Relaxed structures from a DFT study of Mn on Nb's site in Nb (Im-3m)

They can include metastable forms and reference structures, such as a clean host or a free molecule. Learned potentials proposed many of the starting structures, and made any amorphous part.

A periodic cell (MnNb127, net moment 1.8 μB), relaxed in r2SCAN:
128
Lattice="0 13.212 0 13.212 0 0 0 0 -13.212" pbc="T T T"
Nb 0 0 -13.171
Nb 3.3 0 -13.209
Nb 9.912 0 -13.209
Nb 0 3.3 -13.209
Nb 6.606 3.3 -13.209
Nb 3.3 6.606 -13.209
Nb 9.912 6.606 -13.209
Nb 0 9.912 -13.209
Nb 6.606 9.912 -13.209
Nb 4.944 1.647 -11.556
Nb 8.268 1.647 -11.556
Nb 1.653 1.653 -11.562
Nb 11.559 1.653 -11.562
Nb 1.647 4.944 -11.556
Nb 11.565 4.944 -11.556
Nb 4.955 4.955 -11.56
Nb 8.257 4.955 -11.56
Nb 1.647 8.268 -11.556
Nb 4.955 8.257 -11.56
Nb 8.257 8.257 -11.56
Nb 11.565 8.268 -11.556
Nb 1.653 11.559 -11.562
Nb 4.944 11.565 -11.556
Nb 8.268 11.565 -11.556
Nb 11.559 11.559 -11.562
Mn 0 0 -9.909
Nb 3.262 0 -9.909
Nb 6.606 0 -9.909
Nb 9.95 0 -9.909
Nb 0 3.262 -9.909
Nb 3.3 3.3 -9.909
Nb 6.606 3.302 -9.909
Nb 9.912 3.3 -9.909
Nb 0 6.606 -9.909
Nb 3.302 6.606 -9.909
Nb 6.606 6.606 -9.909
Nb 9.909 6.606 -9.909
Nb 0 9.95 -9.909
Nb 3.3 9.912 -9.909
Nb 6.606 9.909 -9.909
Nb 9.912 9.912 -9.909
Nb 4.944 1.647 -8.262
Nb 8.268 1.647 -8.262
Nb 1.653 1.653 -8.256
Nb 11.559 1.653 -8.256
Nb 1.647 4.944 -8.262
Nb 11.565 4.944 -8.262
Nb 4.955 4.955 -8.258
Nb 8.257 4.955 -8.258
Nb 1.647 8.268 -8.262
Nb 4.955 8.257 -8.258
Nb 8.257 8.257 -8.258
Nb 11.565 8.268 -8.262
Nb 1.653 11.559 -8.256
Nb 4.944 11.565 -8.262
Nb 8.268 11.565 -8.262
Nb 11.559 11.559 -8.256
Nb 0 0 -6.647
Nb 3.3 0 -6.609
Nb 6.606 0 -6.606
Nb 9.912 0 -6.609
Nb 0 3.3 -6.609
Nb 3.308 3.308 -6.601
Nb 6.606 3.3 -6.609
Nb 9.904 3.308 -6.601
Nb 0 6.606 -6.606
Nb 3.3 6.606 -6.609
Nb 6.606 6.606 -6.603
Nb 9.912 6.606 -6.609
Nb 0 9.912 -6.609
Nb 3.308 9.904 -6.601
Nb 6.606 9.912 -6.609
Nb 9.904 9.904 -6.601
Nb 1.647 1.647 -4.965
Nb 11.565 1.647 -4.965
Nb 4.955 1.651 -4.954
Nb 8.257 1.651 -4.954
Nb 1.651 4.955 -4.954
Nb 4.953 4.953 -4.956
Nb 8.259 4.953 -4.956
Nb 11.561 4.955 -4.954
Nb 1.651 8.257 -4.954
Nb 4.953 8.259 -4.956
Nb 8.259 8.259 -4.956
Nb 11.561 8.257 -4.954
Nb 1.647 11.565 -4.965
Nb 4.955 11.561 -4.954
Nb 8.257 11.561 -4.954
Nb 11.565 11.565 -4.965
Nb 0 0 -3.303
Nb 3.302 0 -3.303
Nb 6.606 0 -3.303
Nb 9.909 0 -3.303
Nb 0 3.302 -3.303
Nb 3.3 3.3 -3.303
Nb 6.606 3.306 -3.303
Nb 9.912 3.3 -3.303
Nb 0 6.606 -3.303
Nb 3.306 6.606 -3.303
Nb 6.606 6.606 -3.303
Nb 9.906 6.606 -3.303
Nb 0 9.909 -3.303
Nb 3.3 9.912 -3.303
Nb 6.606 9.906 -3.303
Nb 9.912 9.912 -3.303
Nb 4.955 1.651 -1.652
Nb 8.257 1.651 -1.652
Nb 1.651 4.955 -1.652
Nb 11.561 4.955 -1.652
Nb 1.651 8.257 -1.652
Nb 11.561 8.257 -1.652
Nb 4.955 11.561 -1.652
Nb 8.257 11.561 -1.652
Nb 1.647 1.647 -1.641
Nb 11.565 1.647 -1.641
Nb 4.953 4.953 -1.65
Nb 8.259 4.953 -1.65
Nb 4.953 8.259 -1.65
Nb 8.259 8.259 -1.65
Nb 1.647 11.565 -1.641
Nb 11.565 11.565 -1.641
Nb 6.606 0 0.001
Nb 3.308 3.308 -0.005
Nb 9.904 3.308 -0.005
Nb 0 6.606 0.001
Nb 6.606 6.606 -0.003
Nb 3.308 9.904 -0.005
Nb 9.904 9.904 -0.005
